Relaxed point defects in KZnP (P63/mmc)

Each is one defect in a periodic cell, named by the atoms that it adds and removes. Nearby atoms may have rearranged, and its site needn't be the most stable one. Unless it was free, the lattice is the bulk crystal's, which may come from another functional.

Cu in place of one Zn atom (CuK36P36Zn35, charge -1), relaxed in r2SCAN:
108
Lattice="-4.0609 14.0674 0 10.1523 -3.5169 10.1476 10.1523 -3.5169 -10.1476" pbc="T T T"
Zn 8.123 -2.342 -7.595
P 10.152 -1.171 -7.629
Zn 10.149 1.171 -7.596
P 8.121 2.347 -7.608
Zn 8.114 4.691 -7.606
P 6.085 5.864 -7.61
Zn 6.087 8.212 -7.598
P 8.121 9.38 -7.61
K 14.207 -3.505 -5.056
K 6.111 3.511 -5.056
K 10.15 3.509 -5.052
K 4.069 7.055 -5.058
K 8.122 7.058 -5.054
K 2.044 10.56 -5.053
K 10.153 -3.456 -5.004
K 8.173 -0.023 -5.003
K 12.13 -0.028 -5.003
Zn 16.254 -4.681 -2.537
P 8.152 -2.319 -2.536
P 12.152 -2.321 -2.539
P 16.263 -2.338 -2.536
Zn 6.12 -1.192 -2.537
Cu 10.153 -1.169 -2.538
Zn 14.19 -1.201 -2.537
P 10.149 1.14 -2.537
P 2.036 1.176 -2.537
P 6.091 1.177 -2.536
P 14.212 1.171 -2.537
Zn 4.075 2.349 -2.537
Zn 8.158 2.342 -2.537
Zn 12.146 2.337 -2.536
P 4.069 4.696 -2.538
P 8.126 4.703 -2.537
P 12.202 4.696 -2.538
Zn 2.041 5.864 -2.538
Zn 6.104 5.879 -2.537
Zn 10.168 5.863 -2.537
Zn 14.221 5.873 -2.537
P 2.03 8.199 -2.538
P 6.096 8.216 -2.536
P 10.169 8.203 -2.538
Zn 0.007 9.382 -2.537
Zn 4.056 9.422 -2.537
Zn 8.144 9.42 -2.536
P -0.008 11.728 -2.538
K 10.154 -3.457 -0.069
K 8.172 -0.023 -0.071
K 12.13 -0.029 -0.072
K 14.208 -3.507 -0.017
K 18.275 -3.513 0
K 0.004 0.002 0
K 4.083 -0.001 -0.014
K 16.221 -0.008 -0.013
K 2.039 3.521 -0.002
K 6.107 3.511 -0.018
K 10.152 3.508 -0.022
K 14.197 3.504 -0.014
K 0.001 7.033 -0.004
K 12.186 7.041 -0.007
K 4.067 7.053 -0.016
K 8.122 7.057 -0.02
K -2.035 10.551 -0.007
K 2.043 10.561 -0.021
P 16.244 -4.69 2.542
Zn 8.123 -2.342 2.522
Zn 12.18 -2.342 2.528
P 6.092 -1.174 2.533
P 14.215 -1.174 2.54
Zn 2.028 1.175 2.547
Zn 6.094 1.169 2.522
Zn 10.149 1.171 2.522
Zn 14.204 1.169 2.529
P 4.062 2.343 2.535
P 8.12 2.346 2.535
P 12.179 2.346 2.536
Zn 4.051 4.686 2.547
Zn 8.114 4.69 2.532
Zn 12.178 4.69 2.537
P 2.027 5.863 2.539
P 6.085 5.864 2.537
P 10.147 5.864 2.537
P 14.21 5.864 2.538
Zn 2.025 8.208 2.537
Zn 6.087 8.212 2.524
Zn 10.15 8.209 2.539
P -0.005 9.38 2.535
P 4.058 9.38 2.535
P 8.121 9.38 2.537
Zn -0.002 11.726 2.535
Zn 16.247 -2.347 2.553
P 10.153 -1.171 2.554
K 10.156 -3.515 5.075
K 14.236 -3.517 5.088
K 8.123 0.004 5.074
K 12.19 0.003 5.076
K 6.071 3.507 5.087
K 10.151 3.518 5.077
K 4.045 7.024 5.088
K 8.117 7.034 5.08
K 2.034 10.556 5.08
P 8.137 -2.333 7.611
Zn 10.167 -1.165 7.611
P 10.162 1.175 7.61
Zn 8.133 2.349 7.611
P 8.124 4.694 7.611
Zn 6.08 5.856 7.611
P 6.092 8.209 7.612
Zn 8.125 9.38 7.611

Cu in place of one Zn atom (CuK36P36Zn35, atomic moments summing to 0.6 μB), relaxed in r2SCAN:
108
Lattice="-4.0609 14.0674 0 10.1523 -3.5169 10.1476 10.1523 -3.5169 -10.1476" pbc="T T T"
K 6.094 10.545 -10.14
Zn 8.111 -2.351 -7.616
P 10.143 -1.178 -7.641
Zn 10.14 1.165 -7.618
P 8.113 2.338 -7.613
Zn 8.108 4.683 -7.61
P 6.08 5.856 -7.607
Zn 6.079 8.202 -7.608
P 8.112 9.373 -7.614
K 14.201 -3.512 -5.081
K 8.173 -0.031 -5.051
K 12.141 -0.021 -5.053
K 6.112 3.508 -5.078
K 10.155 3.512 -5.08
K 4.07 7.041 -5.079
K 8.12 7.046 -5.079
K 2.042 10.544 -5.08
K 10.151 -3.477 -5.048
Zn 16.25 -4.681 -2.537
P 8.185 -2.365 -2.536
P 12.14 -2.328 -2.537
P 16.235 -2.344 -2.537
Zn 6.131 -1.197 -2.537
Cu 10.125 -1.157 -2.537
Zn 14.171 -1.168 -2.537
P 10.184 1.126 -2.537
P 2.056 1.171 -2.537
P 6.134 1.153 -2.535
P 14.204 1.183 -2.537
Zn 4.093 2.34 -2.537
Zn 8.164 2.341 -2.536
Zn 12.146 2.364 -2.537
P 4.076 4.68 -2.539
P 8.151 4.693 -2.537
P 12.204 4.71 -2.538
Zn 2.032 5.85 -2.539
Zn 6.103 5.861 -2.537
Zn 10.164 5.881 -2.538
Zn 14.23 5.875 -2.537
P 2.033 8.179 -2.538
P 6.092 8.197 -2.536
P 10.155 8.226 -2.538
Zn 0.008 9.369 -2.538
Zn 4.039 9.387 -2.537
Zn 8.105 9.414 -2.537
P 0.02 11.705 -2.539
K 10.151 -3.479 -0.025
K 14.203 -3.513 0.007
K 18.271 -3.519 0.008
K 4.083 -0.008 0.005
K 8.171 -0.031 -0.022
K 12.14 -0.02 -0.022
K 16.223 -0.005 0.006
K 2.039 3.516 0.006
K 6.109 3.509 0.005
K 10.158 3.513 0.005
K 14.2 3.505 0.006
K -0.002 7.03 0.008
K 4.069 7.04 0.005
K 8.12 7.046 0.005
K 12.181 7.035 0.008
K -2.033 10.544 0.011
K 2.041 10.546 0.005
P 16.236 -4.696 2.537
Zn 8.111 -2.351 2.542
Zn 16.235 -2.352 2.543
Zn 12.171 -2.35 2.545
P 6.083 -1.179 2.538
P 14.204 -1.179 2.545
Zn 2.018 1.167 2.529
Zn 6.082 1.165 2.532
Zn 10.14 1.165 2.544
Zn 14.198 1.164 2.541
P 4.052 2.338 2.532
P 8.113 2.338 2.538
P 12.172 2.339 2.544
Zn 4.045 4.681 2.535
Zn 8.108 4.683 2.535
Zn 12.17 4.684 2.538
P 2.02 5.856 2.532
P 6.08 5.856 2.535
P 10.142 5.857 2.535
P 14.204 5.855 2.535
Zn 2.017 8.2 2.536
Zn 6.079 8.203 2.534
Zn 10.14 8.201 2.537
P -0.011 9.373 2.536
P 4.052 9.372 2.54
P 8.112 9.373 2.539
Zn -0.012 11.718 2.536
P 10.142 -1.179 2.566
K 14.235 -3.525 5.069
K 8.118 -0.002 5.065
K 12.19 -0.003 5.067
K 6.072 3.51 5.068
K 10.147 3.515 5.065
K 4.05 7.024 5.069
K 8.119 7.026 5.062
K 6.094 10.545 5.066
K 2.029 10.551 5.065
P 8.139 -2.336 7.611
Zn 10.169 -1.169 7.611
P 10.15 1.164 7.61
Zn 8.116 2.351 7.611
P 8.121 4.689 7.611
Zn 6.083 5.864 7.611
P 6.112 8.207 7.612
Zn 8.143 9.383 7.61
